Relaxed surfaces of Ga3Ti10C6SnPb (P3m1)

Miller indices refer to the conventional cell with roughly a = 3.1 Å, c = 34.8 Å. A slab's termination, or an adsorbate's site, needn't be the most stable one. Unless it was free, the lattice is the bulk crystal's, which may come from another functional.

A (0001) slab (6 C, 3 Ga, 1 Pb, 1 Sn and 10 Ti atoms), relaxed in PBEsol with the first 15 atoms held:
21
Lattice="3.0838 0 0 -1.5419 2.6706 0 0 0 46.367" pbc="T T F"
Ti 0 1.78 12.134
C 1.542 0.89 13.407
Ti 0 0 14.459
Ga 0 1.78 16.643
Ti 0 0 18.808
C 1.542 0.89 19.936
Ti 0 1.78 21.061
Ga 0 0 23.236
Ti 0 1.78 25.412
C 1.542 0.89 26.537
Ti 0 0 27.665
Ga 0 1.78 29.827
Ti 0 0 32.008
C 1.542 0.89 33.06
Ti 0 1.78 34.339
Pb 0 1.78 7.191
Ti 1.542 0.89 9.809
C 0 0 10.852
C 0 0 35.613
Ti 1.542 0.89 36.664
Sn 0 1.78 39.162
